Relaxed structures: P63/mmc MoSe2(0001) on P63/mmc WSe2(0001)

1 cell of MoSe2(0001) on 1 of WSe2(0001), with [2-1-10] along [11-20]; the film is strained by −0.3% and −0.3% in the plane and +0.5% along its normal. The learned potential PET-MAD placed the film on the substrate, for up to three pairs of terminations. DFT then relaxed up to 6 Å on each side of the interface, with the rest of the substrate held and the rest of the film rigid, and the same atoms of each slab alone.

The strained slab of P63/mmc MoSe2(0001) alone (4 Mo and 8 Se atoms), relaxed in r2SCAN+rVV10:
12
Lattice="3.2993 0 0 -1.6497 2.8573 0 0 0 38.4" pbc="T T F"
Se 0.177 1.857 7.661
Mo 1.826 0.904 9.32
Se 0.177 1.857 10.98
Se 1.822 0.894 14.241
Mo 0.172 1.847 15.904
Se 1.822 0.894 17.567
Se 0.172 1.847 20.835
Mo 1.821 0.894 22.498
Se 0.172 1.847 24.161
Se 1.824 0.893 27.442
Mo 0.175 1.846 29.094
Se 1.827 0.894 30.753
